Relaxed point defects in Ba2SnHfO6 (P4/mmm)

Each is one defect in a periodic cell, named by the atoms that it adds and removes. Nearby atoms may have rearranged, and its site needn't be the most stable one. Unless it was free, the lattice is the bulk crystal's, which may come from another functional.

O in place of one Sn atom (Ba20Hf10O61Sn9, charge -3, atomic moments summing to 0.9 μB), loosely relaxed in r2SCAN:
100
Lattice="-4.1606 -8.3212 0 -8.3212 4.1606 0 4.1606 0 -16.5726" pbc="T T T"
Ba -6.42 -2.219 -16.455
Ba 2.255 -1.941 -16.455
Ba -1.932 -6.4 -16.447
Ba -2.232 2.237 -16.448
Sn -0.01 -4.12 -14.553
O -6.241 0 -14.55
Sn -4.151 -0.043 -14.554
O -4.162 -6.243 -14.494
O -0.045 -6.072 -14.472
Sn -4.134 -4.154 -14.529
O -6.1 -4.131 -14.548
O -2.118 -4.089 -14.503
O -4.124 -2.058 -14.539
O -0.041 -2.106 -14.543
O -2.045 -0.074 -14.509
Sn -0.029 -0.012 -14.533
O 1.935 -0.032 -14.546
O -4.118 1.909 -14.475
Ba -2.079 -6.18 -12.605
Ba 2.101 -2.13 -12.627
Ba -6.258 -2.021 -12.622
Ba -2.083 2.011 -12.606
Ba -2.082 -2.082 -12.468
O -7.615 -4.17 -12.407
O -9.003 -4.146 -12.427
O -4.147 -4.119 -12.418
O -0.017 -4.061 -12.427
O -4.144 -0.097 -12.427
O -0.022 -0.044 -12.421
O -4.161 -6.242 -10.359
Hf -4.171 -4.163 -10.386
Hf 0 -4.156 -10.4
O -8.321 -2.091 -10.401
O -6.242 0.001 -10.353
Hf -4.162 -0.003 -10.398
Hf 0.008 0.001 -10.392
O -4.166 2.093 -10.404
Hf -8.322 -4.16 -10.304
O -2.079 -4.161 -10.345
O -4.15 -2.08 -10.302
O -0.013 -2.079 -10.301
O -2.084 0.001 -10.342
O -6.229 -4.161 -10.204
O 2.067 0 -10.219
Ba -2.091 -6.225 -8.316
O -8.326 -4.163 -8.283
O -4.118 -4.181 -8.283
Ba -6.228 -2.069 -8.314
Ba -2.085 -2.082 -8.316
O -8.322 -0.024 -8.298
O -4.166 0.031 -8.298
O -0.037 0.018 -8.285
Ba -6.255 2.069 -8.314
Ba -2.071 2.068 -8.316
O -6.24 -4.161 -6.251
O -4.168 -2.075 -6.26
O -4.162 -6.241 -6.224
O -10.404 -4.162 -6.241
Hf -8.323 -4.161 -6.207
Hf -4.159 -4.159 -6.224
O -2.078 -4.156 -6.23
O -8.322 -2.086 -6.243
O 0.001 -2.083 -6.248
Hf -8.325 -0.004 -6.225
O -6.245 0.003 -6.242
Hf -4.163 0.005 -6.224
O -2.085 -0.003 -6.221
Hf -0.003 -0.001 -6.238
O -4.161 2.084 -6.237
O -8.305 -4.163 -4.166
O -4.156 -4.127 -4.168
O -8.327 -0.026 -4.17
O -4.186 0 -4.17
O 0.002 -0.007 -4.179
Ba -6.245 -6.231 -4.103
Ba -10.395 -2.073 -4.104
Ba -6.24 -2.078 -4.118
Ba -2.094 -2.085 -4.107
Ba -6.241 2.066 -4.104
O -4.162 -6.21 -2.191
O -10.373 -4.163 -2.179
O -6.237 -4.142 -2.158
O -6.249 -0.019 -2.156
O -2.112 0.002 -2.185
Sn -0.001 -0.001 -2.151
O -8.324 2.048 -2.186
O -4.163 2.08 -2.155
Sn -8.31 -4.177 -2.076
O -2.082 -4.162 -2.139
Sn -4.151 -4.142 -2.086
O -8.31 -2.093 -2.145
O -4.174 -2.068 -2.141
Sn -8.335 -0.019 -2.086
Sn -4.176 0.015 -2.08
O -0.003 0.001 -0.203
O -4.203 -4.14 -0.063
Ba -6.243 -2.082 -0.053
O -8.283 -0.026 -0.063
O -8.284 -4.156 -0.046
O -4.197 -0.006 -0.049

O in place of one Sn atom (Ba20Hf10O61Sn9, charge +1, atomic moments summing to 0.8 μB), loosely relaxed in r2SCAN:
100
Lattice="-4.1606 -8.3212 0 -8.3212 4.1606 0 4.1606 0 -16.5726" pbc="T T T"
Ba -2.067 -6.353 -16.568
O 0.001 -4.305 -16.522
Ba 2.156 -1.972 -16.523
Ba -2.171 2.16 -16.523
O -4.219 -6.202 -14.49
O -6.043 -4.338 -14.479
O -2.002 -4.303 -14.506
Sn -4.046 -4.135 -14.51
Sn 0.014 -4.032 -14.504
O -4.091 -2.091 -14.506
O -0.009 -2.051 -14.529
O -6.311 -0.196 -14.494
Sn -4.185 -0.054 -14.527
O -2.106 -0.004 -14.517
Sn -0.096 0.013 -14.521
O 1.871 0.163 -14.479
O -4.282 1.934 -14.497
O 0.01 -6.57 -14.26
O -8.19 -3.733 -14.007
O -8.311 -4.007 -12.656
Ba 2.135 -1.981 -12.55
O -0.005 -4.18 -12.474
Ba -2.153 2.105 -12.524
Ba -2.147 -6.232 -12.412
O -4.049 -4.121 -12.427
Ba -6.158 -2.058 -12.401
Ba -2.076 -2.045 -12.407
O -4.172 -0.051 -12.44
O -0.099 0.014 -12.429
O 2.109 0.017 -10.462
O -4.168 2.137 -10.474
O -4.155 -6.229 -10.36
Hf -4.153 -4.156 -10.36
O -6.262 -4.145 -10.449
Hf 0.01 -4.147 -10.374
O -8.311 -2.084 -10.393
O -4.169 -2.059 -10.35
O 0.001 -2.075 -10.376
O -6.238 0.012 -10.372
Hf -4.164 0.034 -10.364
Hf -0.015 0.011 -10.378
O -2.075 -4.143 -10.333
O -2.086 0.008 -10.331
Hf -8.316 -4.128 -10.23
Ba -2.102 -6.206 -8.266
O -8.322 -4.168 -8.289
O -4.187 -4.161 -8.292
Ba -2.09 -2.078 -8.277
Ba -6.212 -2.047 -8.259
O -8.308 -0.007 -8.304
O 0.028 0.002 -8.301
O -4.181 0.054 -8.295
Ba -6.272 2.066 -8.273
Ba -2.055 2.066 -8.275
O -4.166 -6.243 -6.225
O -10.398 -4.161 -6.22
Hf -8.324 -4.162 -6.162
O -6.247 -4.161 -6.226
Hf -4.169 -4.159 -6.205
O -2.088 -4.166 -6.24
O -8.324 -2.087 -6.233
O -4.166 -2.076 -6.232
O -0.004 -2.086 -6.232
Hf -8.328 -0.003 -6.211
O -6.246 -0.001 -6.222
Hf -4.161 0.007 -6.206
O -2.081 0.004 -6.237
Hf 0.002 -0.009 -6.228
O -4.162 2.085 -6.21
O -0.004 -0.013 -4.159
Ba -6.249 -6.25 -4.115
O -8.298 -4.165 -4.132
O -4.155 -4.167 -4.132
Ba -10.39 -2.081 -4.119
Ba -6.239 -2.08 -4.115
Ba -2.103 -2.092 -4.112
O -8.348 -0.01 -4.142
O -4.175 -0.021 -4.138
Ba -6.241 2.053 -4.109
O -4.155 -6.251 -2.097
O -10.38 -4.178 -2.122
Sn -8.301 -4.187 -2.064
O -6.219 -4.167 -2.089
Sn -4.153 -4.168 -2.051
O -2.094 -4.185 -2.069
O -8.328 -2.102 -2.089
Sn -8.34 -0.019 -2.074
O -6.261 -0.022 -2.111
Sn -4.181 -0.001 -2.07
O -2.102 -0.017 -2.107
Sn -0.001 -0.025 -2.135
O -8.339 2.056 -2.077
O -4.151 2.072 -2.096
O -4.166 -2.1 -2.035
O -4.132 -8.24 -0.128
Ba -6.247 -2.058 -0.07
O -8.258 -4.151 -0.012
Ba -10.405 -2.173 0.001
O -8.345 -0.047 -0.025
O -4.222 0.01 -0.03

Ba in place of one O atom (Ba21Hf10O59Sn10, charge +2), loosely relaxed in r2SCAN:
100
Lattice="-4.1606 -8.3212 0 -8.3212 4.1606 0 4.1606 0 -16.5726" pbc="T T T"
O -4.21 -4.126 -16.569
O -0.031 -6.279 -14.572
O -6.292 -4.133 -14.58
O 2.119 -0.022 -14.586
O -4.144 2.121 -14.576
O -4.169 -6.238 -14.507
O -2.125 -4.156 -14.49
Sn -0.035 -4.201 -14.477
Sn -4.213 -4.131 -14.475
O -0.004 -2.12 -14.491
O -4.17 -2.041 -14.484
O -6.248 0 -14.508
Sn -4.138 0.042 -14.478
O -2.051 -0.005 -14.493
Sn 0.037 -0.029 -14.493
Sn -8.33 -4.157 -13.973
O 0.063 -0.002 -12.462
Ba -2.155 -6.165 -12.377
O -4.229 -4.151 -12.427
O -0.012 -4.228 -12.428
Ba 2.019 -2.162 -12.379
Ba -2.094 -2.087 -12.448
Ba -6.187 -2.009 -12.364
O -4.174 0.067 -12.429
Ba -2.025 2.026 -12.377
O -8.3 -4.184 -12.128
O -4.167 -6.237 -10.396
O -2.097 -4.163 -10.372
O -4.17 -2.07 -10.384
O -0.002 -2.094 -10.403
O -6.249 -0.001 -10.379
O -2.081 0.001 -10.408
Hf 0.014 -0.015 -10.41
O -6.245 -4.153 -10.261
Hf -0.017 -4.179 -10.345
Hf -4.192 -4.147 -10.342
O -8.333 -2.08 -10.271
Hf -4.152 0.014 -10.345
O 2.077 -0.003 -10.283
O -4.163 2.077 -10.249
Hf -8.331 -4.156 -10.15
O -0.04 -0.01 -8.399
Ba -2.093 -6.2 -8.286
O -0.007 -4.161 -8.287
O -4.151 -4.13 -8.286
Ba -6.234 -2.062 -8.252
Ba -2.102 -2.099 -8.322
O -4.189 -0.033 -8.289
Ba -6.242 2.039 -8.287
Ba -2.087 2.079 -8.287
O -8.298 -4.152 -8.173
Hf -0.003 -0.006 -6.423
O -4.17 -6.239 -6.323
O -10.415 -4.159 -6.278
O -0.002 -2.082 -6.302
O -2.093 -0.008 -6.324
O -6.254 -4.163 -6.165
Hf -4.183 -4.176 -6.229
O -2.087 -4.159 -6.195
Hf -8.348 -4.146 -6.162
O -8.334 -2.067 -6.171
O -4.167 -2.092 -6.19
Hf -8.319 0.017 -6.229
O -6.239 0.001 -6.201
Hf -4.143 -0.015 -6.233
O -4.169 2.075 -6.178
O -0.076 0.019 -4.446
Ba -6.309 -6.188 -4.196
Ba -2.033 -6.158 -4.194
Ba -2.148 -2.151 -4.21
Ba -6.178 2.002 -4.197
O -8.395 -4.159 -4.112
O -4.161 -4.229 -4.145
Ba -6.239 -2.075 -4.126
O -4.104 -0.01 -4.147
O -8.323 0.065 -4.146
Sn -0.004 -0.005 -2.602
O -6.283 -4.156 -2.08
Sn -4.196 -4.203 -2.097
O -2.086 -4.161 -2.067
Sn -8.37 -4.132 -2.082
O -4.164 -2.121 -2.088
O -8.329 -2.042 -2.086
Sn -8.298 0.039 -2.097
O -6.208 -0.006 -2.086
Sn -4.119 -0.031 -2.099
O -4.165 2.077 -2.067
O -4.188 -6.282 -1.998
O -10.452 -4.138 -1.996
O -2.041 -0.027 -1.987
O -8.301 2.117 -2.006
Ba -6.452 -6.009 0.001
O -4.2 -4.202 -0.001
Ba -2.311 -2.288 -0.004
Ba -6.25 -2.081 -0.001
Ba -10.177 -1.87 0.001
O -8.293 0.042 -0.002
O -4.13 -0.037 -0.005
Ba -0.007 -0.004 -0.002
Ba -6.045 1.849 -0.004

Ba in place of one O atom (Ba21Hf10O59Sn10, charge +4), loosely relaxed in r2SCAN:
100
Lattice="-4.1606 -8.3212 0 -8.3212 4.1606 0 4.1606 0 -16.5726" pbc="T T T"
Ba -2.376 -5.722 -16.57
O -4.212 -4.004 -16.569
Ba -6.152 -2.06 -16.57
O -4.212 2.217 -14.752
O -0.07 -6.392 -14.708
O -6.296 -4.154 -14.674
O -2.053 0.027 -14.63
O -4.173 -6.215 -14.543
Sn -0.056 -4.232 -14.454
O -2.122 -4.137 -14.456
O -0.008 -2.116 -14.535
O -4.166 -2.048 -14.451
O -6.276 -0.071 -14.497
Sn -4.145 0.028 -14.502
Sn 0.041 -0.011 -14.498
Sn -4.222 -4.107 -14.44
O 2.17 -0.015 -14.294
Sn -8.201 -4.17 -14.04
O -0.024 0 -12.482
O -4.14 0.137 -12.482
Ba -2.141 -6.203 -12.358
O -0.01 -4.277 -12.448
O -4.263 -4.166 -12.43
Ba -2.08 -2.078 -12.428
Ba 2.033 -2.138 -12.379
Ba -6.166 -2.003 -12.312
Ba -1.999 2.017 -12.334
O -8.071 -4.183 -12.19
O -4.143 -6.24 -10.395
O -2.079 -4.148 -10.385
O -4.15 -2.062 -10.416
O 0.019 -2.099 -10.427
O -6.231 -0.008 -10.389
O -2.07 0.002 -10.406
Hf 0.023 -0.021 -10.4
O 2.1 -0.007 -10.391
Hf -0.007 -4.18 -10.335
Hf -4.172 -4.146 -10.326
O -8.325 -2.081 -10.301
Hf -4.137 0.022 -10.337
O -4.155 2.079 -10.275
Hf -8.307 -4.157 -10.194
O -6.213 -4.155 -10.216
O -0.018 -0.022 -8.386
Ba -6.231 -6.24 -8.283
Ba -2.077 -6.216 -8.292
O -4.111 -4.12 -8.276
Ba -6.225 -2.068 -8.252
Ba -2.08 -2.093 -8.315
O -8.321 -0.001 -8.282
O -4.146 -0.035 -8.286
Ba -6.227 2.054 -8.293
O -8.285 -4.14 -8.207
Hf 0.017 -0.005 -6.389
O -4.166 -6.242 -6.303
O -10.384 -4.159 -6.342
O 0.003 -2.079 -6.278
O -6.239 -4.151 -6.166
Hf -4.17 -4.177 -6.236
O -2.07 -4.167 -6.168
Hf -8.331 -4.146 -6.195
O -4.147 -2.093 -6.16
Hf -8.305 0.027 -6.234
O -6.227 0.008 -6.205
Hf -4.134 -0.018 -6.231
O -2.066 -0.011 -6.206
O -4.144 2.073 -6.18
O -8.311 -2.058 -6.14
O 0.207 0.013 -4.388
Ba -6.297 -6.221 -4.217
Ba -2.011 -6.157 -4.249
Ba -2.134 -2.128 -4.206
Ba -6.159 2.005 -4.243
O -4.168 -4.281 -4.122
O -8.437 -4.174 -4.117
Ba -6.231 -2.066 -4.145
O -4.185 -0.003 -4.12
O -8.29 0.136 -4.09
Sn 0.121 -0.012 -2.534
O -1.995 -0.021 -2.278
Sn -4.219 -4.233 -2.118
O -2.116 -4.232 -2.078
Sn -8.382 -4.108 -2.116
O -6.284 -4.137 -2.114
O -8.328 -2.048 -2.119
Sn -8.306 0.027 -2.071
Sn -4.12 -0.011 -2.091
O -4.171 -2.115 -2.043
O -4.172 2.101 -2.028
O -4.233 -6.395 -1.86
O -10.459 -4.156 -1.897
O -6.212 0.026 -1.948
O -8.371 2.215 -1.827
O -4.29 -4.254 0
Ba -2.371 -2.618 -0.004
Ba -6.269 -2.023 -0.001
O -8.384 -0.028 -0.001
O -3.735 -0.004 -0.003
Ba -0.992 0.012 -0.002
Ba -6.155 2.013 -0.001

Ba in place of one O atom (Ba21Hf10O59Sn10, charge +3, atomic moments summing to 0.9 μB), loosely relaxed in r2SCAN:
100
Lattice="-4.1606 -8.3212 0 -8.3212 4.1606 0 4.1606 0 -16.5726" pbc="T T T"
Ba -2.385 -5.697 -16.569
O -4.214 -3.996 -16.569
Ba -6.152 -2.058 -16.57
O -0.074 -6.375 -14.679
O -6.287 -4.152 -14.664
O -4.207 2.193 -14.722
O -2.051 0.026 -14.614
O -4.171 -6.213 -14.528
O -0.007 -2.119 -14.518
O -6.276 -0.07 -14.484
Sn -4.146 0.028 -14.493
Sn 0.041 -0.012 -14.49
Sn -0.058 -4.232 -14.445
Sn -4.221 -4.104 -14.431
O -2.129 -4.133 -14.443
O -4.168 -2.045 -14.43
O 2.158 -0.019 -14.282
Sn -8.2 -4.172 -14.041
O -0.032 -0.001 -12.462
O -4.138 0.13 -12.456
Ba -2.142 -6.203 -12.362
O -0.011 -4.269 -12.428
O -4.264 -4.167 -12.411
Ba -2.079 -2.076 -12.427
Ba 2.03 -2.141 -12.382
Ba -6.168 -2.001 -12.315
Ba -1.997 2.013 -12.339
O -8.048 -4.18 -12.179
O -4.142 -6.241 -10.383
O -2.08 -4.147 -10.376
O -4.151 -2.062 -10.404
O 0.02 -2.097 -10.411
O -6.232 -0.009 -10.376
O -2.07 0.004 -10.389
Hf 0.022 -0.02 -10.398
O 2.101 -0.007 -10.386
Hf -0.008 -4.179 -10.335
Hf -4.173 -4.147 -10.326
O -8.327 -2.082 -10.291
Hf -4.138 0.021 -10.338
O -4.156 2.08 -10.266
Hf -8.307 -4.157 -10.195
O -6.212 -4.156 -10.199
O -0.017 -0.021 -8.383
Ba -6.233 -6.239 -8.284
Ba -2.076 -6.212 -8.291
O -0.002 -4.161 -8.283
O -4.108 -4.123 -8.275
Ba -6.224 -2.067 -8.254
Ba -2.083 -2.096 -8.314
O -4.142 -0.033 -8.285
Ba -6.226 2.051 -8.294
O -8.286 -4.142 -8.211
O -10.383 -4.159 -6.362
Hf 0.017 -0.005 -6.389
O -4.168 -6.242 -6.313
O 0.002 -2.078 -6.289
O -6.239 -4.15 -6.181
Hf -4.17 -4.176 -6.235
O -2.07 -4.168 -6.178
Hf -8.332 -4.147 -6.199
O -8.312 -2.059 -6.154
O -4.146 -2.092 -6.173
Hf -8.307 0.026 -6.232
O -6.227 0.01 -6.22
Hf -4.135 -0.018 -6.23
O -2.064 -0.01 -6.209
O -4.143 2.073 -6.192
O 0.234 0.014 -4.4
Ba -6.298 -6.221 -4.214
Ba -2.013 -6.156 -4.246
Ba -2.135 -2.131 -4.202
Ba -6.158 2.004 -4.238
O -4.17 -4.275 -4.142
O -8.435 -4.175 -4.137
Ba -6.23 -2.065 -4.145
O -4.193 -0.003 -4.141
O -8.286 0.128 -4.115
Sn 0.124 -0.015 -2.536
O -2.005 -0.024 -2.29
Sn -4.222 -4.234 -2.127
O -2.115 -4.23 -2.091
Sn -8.381 -4.105 -2.125
O -6.29 -4.133 -2.126
O -4.169 -2.12 -2.061
O -8.329 -2.045 -2.139
Sn -8.307 0.027 -2.08
Sn -4.12 -0.013 -2.099
O -6.21 0.025 -1.963
O -4.169 2.104 -2.043
O -4.237 -6.379 -1.886
O -10.449 -4.153 -1.908
O -8.366 2.192 -1.857
O -4.292 -4.253 0
Ba -2.367 -2.632 -0.002
Ba -6.267 -2.016 0
O -8.38 -0.036 -0.001
O -3.74 -0.005 -0.004
Ba -1.008 0.004 0
Ba -6.155 2.009 -0.001

Ba in place of one Hf atom (Ba21Hf9O60Sn10, charge -2), loosely relaxed in r2SCAN:
100
Lattice="-4.1606 -8.3212 0 -8.3212 4.1606 0 4.1606 0 -16.5726" pbc="T T T"
O 0.004 -6.208 -14.662
Sn -8.31 -4.161 -14.687
O 2.069 -0.005 -14.672
O -6.196 -4.163 -14.639
O -4.133 -2.086 -14.568
O -6.235 0.019 -14.57
O -4.151 2.045 -14.622
O -4.126 -6.24 -14.543
Sn -4.145 -4.159 -14.537
O -2.064 -4.177 -14.545
Sn 0.012 -4.158 -14.549
O 0.015 -2.074 -14.518
Sn -4.148 -0.017 -14.525
O -2.053 0 -14.467
Sn 0.02 0.009 -14.512
O -8.312 -4.13 -12.77
Ba 2.076 -2.145 -12.557
Ba -2.052 -6.187 -12.534
O -4.083 -4.17 -12.5
O 0.025 -4.139 -12.504
Ba -2.077 -2.092 -12.459
O -4.219 -0.057 -12.493
O 0.17 0.03 -12.451
Ba -6.274 -2.143 -12.428
Ba -2.102 2.123 -12.444
O 0.055 -2.037 -10.452
O -2.107 -0.248 -10.453
O -4.218 -6.249 -10.42
Ba -8.56 -4.213 -10.436
Hf -4.132 -4.19 -10.375
O -2.023 -4.168 -10.382
O -6.055 -4.107 -10.421
Hf 0.028 -4.082 -10.374
O -4.134 -2.137 -10.359
O -8.095 -1.843 -10.362
Hf -4.17 -0.075 -10.375
O -6.198 0.162 -10.369
O -3.778 1.811 -10.36
Hf -0.105 0.01 -10.343
O 1.696 0.042 -9.662
Ba -6.291 -6.181 -8.304
O -4.14 -4.195 -8.252
O 0.002 -4.08 -8.255
Ba -6.278 -2.133 -8.349
Ba -2.123 -2.094 -8.288
Ba -2.069 -6.18 -8.23
O -4.154 -0.057 -8.246
O -0.407 -0.005 -8.2
Ba -6.267 2.045 -8.221
O -8.099 -4.111 -8.027
O -4.153 -6.236 -6.167
O -10.443 -4.153 -6.233
Hf -4.178 -4.159 -6.185
O -2.084 -4.137 -6.161
O -4.169 -2.09 -6.164
O 0.003 -2.069 -6.16
Hf -8.332 0.01 -6.189
O -6.261 -0.012 -6.163
Hf -4.178 -0.01 -6.195
Hf -0.059 0.012 -6.229
Hf -8.344 -4.155 -6.133
O -8.361 -2.052 -6.108
O -4.206 2.067 -6.135
O -6.222 -4.164 -6.021
O -2.13 0.003 -6.027
Ba -6.26 -6.242 -4.114
Ba -2.094 -6.234 -4.118
O -8.366 -4.167 -4.05
O -4.104 -4.165 -4.1
Ba -6.248 -2.075 -4.114
Ba -2.093 -2.077 -4.121
O -8.331 0.026 -4.104
O -4.22 -0.009 -4.098
O 0.014 0.011 -4.119
Ba -6.256 2.082 -4.117
O -4.166 -6.235 -2.059
O -6.235 -4.151 -2.083
Sn -4.159 -4.155 -2.072
O -8.319 -2.074 -2.063
O -4.158 -2.076 -2.078
Sn -8.32 0.004 -2.065
O -6.251 0.008 -2.067
Sn -4.171 0 -2.067
O -2.088 0.001 -2.073
Sn 0 0.002 -2.107
O -8.329 2.081 -2.066
O -10.404 -4.16 -2.037
Sn -8.323 -4.156 -2.045
O -2.074 -4.166 -2.04
O -4.16 2.077 -2.049
O 0.005 -0.01 -0.091
Ba -6.249 -6.231 -0.036
O -8.264 -4.162 -0.019
O -4.167 -4.102 -0.031
Ba -10.379 -2.063 -0.024
Ba -6.229 -2.073 -0.013
Ba -2.088 -2.088 -0.036
O -8.285 -0.028 -0.015
O -4.216 -0.012 -0.016
Ba -6.224 2.059 -0.017

Ba in place of one Hf atom (Ba21Hf9O60Sn10, charge -1, atomic moments summing to 0.9 μB), loosely relaxed in r2SCAN:
100
Lattice="-4.1606 -8.3212 0 -8.3212 4.1606 0 4.1606 0 -16.5726" pbc="T T T"
Sn -8.319 -4.161 -14.662
O 2.068 -0.004 -14.697
O -0.005 -6.209 -14.633
O -6.208 -4.16 -14.597
Sn 0.01 -4.156 -14.558
O -4.132 -2.086 -14.58
O -6.233 0.014 -14.571
O -4.15 2.041 -14.607
O -4.125 -6.237 -14.535
Sn -4.158 -4.155 -14.542
O -2.071 -4.171 -14.547
O 0.017 -2.072 -14.515
Sn -4.14 -0.023 -14.529
Sn 0.023 0.012 -14.522
O -2.043 -0.001 -14.432
O -8.349 -4.149 -12.734
Ba -2.053 -6.147 -12.565
Ba -6.237 1.984 -12.596
O -4.088 -4.156 -12.497
O 0.011 -4.134 -12.506
Ba -2.109 -2.105 -12.488
O -4.218 -0.072 -12.49
Ba -2.145 2.16 -12.458
Ba -6.307 -2.155 -12.421
O 0.237 0.029 -12.446
O 0.112 -2.017 -10.496
O -4.167 -6.26 -10.442
Ba -8.733 -4.204 -10.387
Hf -4.171 -4.184 -10.388
O -6.122 -4.141 -10.441
O -2.049 -4.111 -10.368
Hf 0.009 -4.073 -10.381
O -4.155 -2.136 -10.357
O -8.174 -1.846 -10.371
O -2.097 -0.221 -10.44
Hf -4.194 -0.075 -10.386
Hf -0.15 0.005 -10.423
O -6.216 0.111 -10.368
O -3.832 1.827 -10.386
O 1.578 0.031 -9.359
Ba -6.298 -2.149 -8.361
Ba -6.311 -6.174 -8.323
O -4.159 -4.197 -8.262
O 0.005 -4.059 -8.259
Ba -2.139 -2.094 -8.282
O -4.161 -0.053 -8.26
O -0.293 -0.008 -8.252
Ba -2.051 -6.068 -8.195
Ba -6.236 1.945 -8.171
O -8.068 -4.148 -8.041
O -4.125 -6.237 -6.18
O -10.425 -4.155 -6.206
Hf -4.186 -4.154 -6.181
O -2.077 -4.124 -6.173
O -4.152 -2.089 -6.177
O 0.031 -2.065 -6.162
Hf -8.321 0.012 -6.175
O -6.244 -0.019 -6.157
Hf -4.158 -0.017 -6.2
O -2.084 -0.002 -6.155
Hf -0.009 0.015 -6.172
Hf -8.333 -4.155 -6.142
O -8.357 -2.052 -6.131
O -4.192 2.061 -6.132
O -6.216 -4.167 -6.015
Ba -6.254 -6.238 -4.114
O -8.344 -4.159 -4.062
O -4.094 -4.164 -4.104
Ba -10.396 -2.065 -4.099
Ba -6.239 -2.077 -4.112
Ba -2.086 -2.081 -4.117
O -8.336 0.019 -4.107
O -4.148 -0.015 -4.113
O -0.009 0.013 -4.119
Ba -6.23 2.073 -4.099
O -4.16 -6.238 -2.067
O -10.402 -4.161 -2.07
Sn -8.318 -4.157 -2.052
O -6.229 -4.153 -2.083
Sn -4.152 -4.157 -2.072
O -8.312 -2.073 -2.06
O -4.15 -2.078 -2.082
Sn -8.31 0.004 -2.064
O -6.239 0.009 -2.103
Sn -4.159 -0.002 -2.071
Sn 0.006 0.002 -2.091
O -8.323 2.083 -2.073
O -4.151 2.075 -2.065
O -2.066 -4.166 -2.038
O -2.076 0 -2.048
O -12.437 -4.167 -0.073
Ba -6.244 -6.231 -0.041
O -8.289 -4.174 -0.023
O -4.163 -4.11 -0.032
Ba -10.385 -2.071 -0.019
Ba -6.225 -2.075 -0.015
Ba -2.077 -2.088 -0.038
O -8.259 -0.019 -0.016
O -4.238 -0.008 -0.02
Ba -6.226 2.066 -0.013

Ba in place of one Sn atom (Ba21Hf10O60Sn9, charge -2), loosely relaxed in r2SCAN:
100
Lattice="-4.1606 -8.3212 0 -8.3212 4.1606 0 4.1606 0 -16.5726" pbc="T T T"
O -4.158 -6.241 -14.498
O -0.065 -5.961 -14.488
Ba -8.323 -4.156 -14.545
Sn -4.046 -4.177 -14.503
O -5.963 -4.095 -14.477
O -2.07 -4.099 -14.513
Sn 0.015 -4.043 -14.505
O -4.09 -2.091 -14.509
O -0.079 -2.068 -14.507
Sn -4.177 -0.114 -14.506
O -2.094 -0.06 -14.507
O 1.8 -0.072 -14.492
O -6.242 0.002 -14.496
Sn -0.118 0.016 -14.508
O -4.095 1.805 -14.493
Ba -2.061 -6.264 -12.463
Ba -6.265 -2.1 -12.46
Ba -6.214 2.101 -12.464
Ba -2.104 2.108 -12.464
O -4.064 -4.167 -12.389
O 0.004 -4.069 -12.389
Ba -2.082 -2.081 -12.415
O -4.17 -0.09 -12.389
O -0.092 0.008 -12.393
O -8.326 -4.181 -12.153
Hf -4.153 -4.168 -10.351
Hf 0.006 -4.151 -10.352
Hf -4.167 -0.009 -10.35
Hf -0.01 0.007 -10.361
O -4.162 -6.241 -10.323
O -6.22 -4.166 -10.261
O -2.067 -4.163 -10.297
O -8.316 -2.059 -10.264
O -4.163 -2.094 -10.3
O 0.001 -2.066 -10.3
O -6.242 -0.001 -10.322
O -2.094 0 -10.3
O 2.056 0.009 -10.257
O -4.169 2.057 -10.253
Hf -8.323 -4.159 -10.245
Ba -2.081 -6.228 -8.279
O -4.134 -4.171 -8.261
Ba -6.232 -2.077 -8.275
Ba -2.087 -2.086 -8.286
O -8.312 0.022 -8.262
O -4.176 -0.025 -8.261
O -0.027 0.011 -8.272
Ba -6.245 2.071 -8.279
Ba -2.083 2.076 -8.28
O -8.319 -4.166 -8.182
O -4.162 -6.24 -6.21
O -10.406 -4.161 -6.194
Hf -8.322 -4.16 -6.171
O -6.234 -4.16 -6.202
Hf -4.161 -4.16 -6.21
O -2.078 -4.16 -6.212
O -8.323 -2.08 -6.204
O -4.162 -2.081 -6.216
O -0.001 -2.079 -6.21
Hf -8.322 -0.001 -6.21
O -6.245 -0.002 -6.215
Hf -4.163 -0.002 -6.21
O -2.086 -0.001 -6.211
Hf -0.002 0 -6.243
O -4.162 2.075 -6.197
O -4.15 -4.128 -4.152
O -8.328 -0.034 -4.153
O -4.198 0 -4.152
O -0.012 0.004 -4.2
Ba -6.251 -6.228 -4.128
O -8.281 -4.167 -4.128
Ba -10.391 -2.062 -4.129
Ba -6.238 -2.078 -4.124
Ba -2.098 -2.093 -4.135
Ba -6.234 2.06 -4.13
O -4.159 -6.205 -2.183
O -10.369 -4.164 -2.191
O -2.117 0.004 -2.183
Sn -0.001 0.001 -2.225
O -8.327 2.045 -2.192
Sn -8.312 -4.167 -2.083
O -6.231 -4.16 -2.114
O -2.081 -4.161 -2.111
Sn -4.156 -4.146 -2.092
O -8.324 -2.09 -2.117
O -4.161 -2.07 -2.123
Sn -8.327 -0.013 -2.095
O -6.252 0 -2.124
Sn -4.174 0.006 -2.093
O -4.161 2.079 -2.107
O 0.004 -0.007 -0.319
O -4.141 -4.089 -0.055
O -8.337 -0.068 -0.057
O -4.237 0.012 -0.055
Ba -6.226 -6.26 -0.02
O -8.257 -4.177 -0.05
Ba -10.423 -2.094 -0.02
Ba -6.242 -2.079 -0.048
Ba -2.061 -2.064 -0.021
Ba -6.261 2.097 -0.018
